Relaxed structures: Ni3In with Bi on 3 of 6 In sites

The cell and atoms relaxed within their starting symmetry. The learned potential PET-MAD chose the sites of any additives.

The crystal (Bi3In3Ni18), relaxed in r2SCAN:
{"group": "C2", "cell": {"a": 10.01, "b": 9.241, "c": 6.814, "beta": 96.23}, "sites": [["Bi", "2a", 0, 0.5848, 0], ["Bi", "4c", 0.1671, 0.2493, 0.8305], ["In", "2b", 0, 0.7511, 0.5], ["In", "4c", 0.1665, 0.0828, 0.335], ["Ni", "2a", 0, 0.0745, 0], ["Ni", "2b", 0, 0.2617, 0.5], ["Ni", "4c", 0.0774, 0.8424, 0.1575], ["Ni", "4c", 0.0784, 0.4983, 0.6546], ["Ni", "4c", 0.0867, 0.9929, 0.6736], ["Ni", "4c", 0.0904, 0.3361, 0.1799], ["Ni", "4c", 0.1658, 0.7594, 0.8282], ["Ni", "4c", 0.1672, 0.5711, 0.3378], ["Ni", "4c", 0.243, 0.9936, 0.9889], ["Ni", "4c", 0.2464, 0.3379, 0.4895]]}
